Relaxed crystal structures

Hf3Nb2B6 (Cmmm), relaxed in r2SCAN:
{"group": "Cmmm", "cell": {"a": 3.165, "b": 23.424, "c": 3.416}, "sites": [["Hf", "2a", 0, 0, 0], ["Hf", "4j", 0, 0.1926, 0.5], ["Nb", "4i", 0, 0.3882, 0], ["B", "4i", 0, 0.2708, 0], ["B", "4j", 0, 0.0806, 0.5], ["B", "4j", 0, 0.4605, 0.5]]}

Nb5B8S2 (P-3m1), relaxed in r2SCAN:
{"group": "P-3m1", "cell": {"a": 3.146, "c": 19.794}, "sites": [["Nb", "1a", 0, 0, 0], ["Nb", "2c", 0, 0, 0.166], ["Nb", "2c", 0, 0, 0.3297], ["B", "2d", "1/3", "2/3", 0.0837], ["B", "2d", "1/3", "2/3", 0.9172], ["B", "2d", "1/3", "2/3", 0.2496], ["B", "2d", "1/3", "2/3", 0.7515], ["S", "2d", "1/3", "2/3", 0.4133]]}

NbBS (R-3m), relaxed in r2SCAN:
{"group": "R-3m", "cell": {"a": 3.209, "c": 29.423}, "sites": [["Nb", "6c", 0, 0, 0.0539], ["B", "6c", 0, 0, 0.3336], ["S", "6c", 0, 0, 0.224]]}

TiNbB2S2 (P3m1), relaxed in r2SCAN:
{"group": "P3m1", "cell": {"a": 3.173, "c": 9.594}, "sites": [["Nb", "1a", 0, 0, 0.165], ["Ti", "1a", 0, 0, 0.8279], ["B", "1b", "1/3", "2/3", -0.011], ["B", "1c", "2/3", "1/3", -0.0022], ["S", "1b", "1/3", "2/3", 0.3355], ["S", "1c", "2/3", "1/3", 0.6692]]}

Nb5B8O2 (P-3m1), relaxed in r2SCAN:
{"group": "P-3m1", "cell": {"a": 3.078, "c": 18.258}, "sites": [["Nb", "1a", 0, 0, 0], ["Nb", "2c", 0, 0, 0.1834], ["Nb", "2c", 0, 0, 0.3653], ["B", "2d", "1/3", "2/3", 0.0923], ["B", "2d", "1/3", "2/3", 0.9082], ["B", "2d", "1/3", "2/3", 0.2756], ["B", "2d", "1/3", "2/3", 0.724], ["O", "2d", "1/3", "2/3", 0.4263]]}

TiNb5B6S6 (P31m), relaxed in r2SCAN:
{"group": "P31m", "cell": {"a": 5.531, "c": 9.838}, "sites": [["Nb", "1a", 0, 0, 0.164], ["Nb", "2b", "1/3", "2/3", 0.1631], ["Ti", "1a", 0, 0, 0.8368], ["Nb", "2b", "1/3", "2/3", 0.8404], ["B", "3c", 0.3285, 0, 0.9977], ["B", "3c", 0.6669, 0, 0.0021], ["S", "3c", 0.3347, 0, 0.3297], ["S", "3c", 0.6729, 0, 0.6759]]}

TiNb7B8S8 (P3m1), relaxed in r2SCAN:
{"group": "P3m1", "cell": {"a": 6.393, "c": 9.839}, "sites": [["Nb", "1a", 0, 0, 0.164], ["Nb", "3d", 0.4999, 0.5001, 0.1626], ["Ti", "1a", 0, 0, 0.838], ["Nb", "3d", 0.5002, 0.4998, 0.8397], ["B", "3d", 0.1645, 0.8355, 0.9974], ["B", "1c", "2/3", "1/3", 0], ["B", "3d", 0.8342, 0.1658, 0.0016], ["B", "1b", "1/3", "2/3", 0.0022], ["S", "3d", 0.1669, 0.8331, 0.3294], ["S", "1c", "2/3", "1/3", 0.3288], ["S", "3d", 0.8356, 0.1644, 0.6756], ["S", "1b", "1/3", "2/3", 0.6736]]}

HfNb7B8S8 (P3m1), relaxed in r2SCAN:
{"group": "P3m1", "cell": {"a": 6.433, "c": 9.875}, "sites": [["Nb", "1a", 0, 0, 0.164], ["Nb", "3d", 0.4997, 0.5003, 0.1627], ["Hf", "1a", 0, 0, 0.8303], ["Nb", "3d", 0.5005, 0.4995, 0.8409], ["B", "3d", 0.1658, 0.8342, 0.9991], ["B", "1c", "2/3", "1/3", 0.0011], ["B", "3d", 0.8333, 0.1667, 0.0032], ["B", "1b", "1/3", "2/3", 0.0037], ["S", "3d", 0.1669, 0.8331, 0.3283], ["S", "1c", "2/3", "1/3", 0.3273], ["S", "3d", 0.8285, 0.1715, 0.6708], ["S", "1b", "1/3", "2/3", 0.677]]}

Nb3B3C (Cmcm), relaxed in r2SCAN:
{"group": "Cmcm", "cell": {"a": 3.264, "b": 28.693, "c": 3.132}, "sites": [["Nb", "4c", 0, 0.4532, 0.25], ["Nb", "4c", 0, 0.638, 0.25], ["Nb", "4c", 0, 0.7875, 0.25], ["B", "4c", 0, 0.0155, 0.25], ["B", "4c", 0, 0.079, 0.25], ["B", "4c", 0, 0.8875, 0.25], ["C", "4c", 0, 0.7124, 0.25]]}

TiNb7B8S8 (R3m), relaxed in r2SCAN:
{"group": "R3m", "cell": {"a": 6.392, "c": 29.452}, "sites": [["Nb", "3a", 0, 0, 0.0548], ["Nb", "9b", 0.4999, 0.5001, 0.0544], ["Ti", "3a", 0, 0, 0.9459], ["Nb", "9b", 0.5002, 0.4998, 0.9465], ["B", "9b", 0.1646, 0.8354, 0.9991], ["B", "3a", 0, 0, 0.6667], ["B", "9b", 0.8342, 0.1658, 0.0006], ["B", "3a", 0, 0, 0.3341], ["S", "9b", 0.1669, 0.8331, 0.1101], ["S", "3a", 0, 0, 0.7766], ["S", "9b", 0.8356, 0.1644, 0.8916], ["S", "3a", 0, 0, 0.2243]]}

TiNb7B8S8 (P3m1), relaxed in r2SCAN:
{"group": "P3m1", "cell": {"a": 6.401, "c": 9.516}, "sites": [["Nb", "1a", 0, 0, 0.169], ["Nb", "3d", 0.5013, 0.4987, 0.1684], ["Ti", "1a", 0, 0, 0.5245], ["Nb", "3d", 0.4992, 0.5008, 0.8366], ["B", "3d", 0.1628, 0.8372, 0.9962], ["B", "1c", "2/3", "1/3", 0.0016], ["B", "3d", 0.8364, 0.1636, -0.0039], ["B", "1b", "1/3", "2/3", 0.0048], ["S", "3d", 0.1679, 0.8321, 0.3421], ["S", "1c", "2/3", "1/3", 0.3391], ["S", "3d", 0.8305, 0.1695, 0.6602], ["S", "1b", "1/3", "2/3", 0.6675]]}
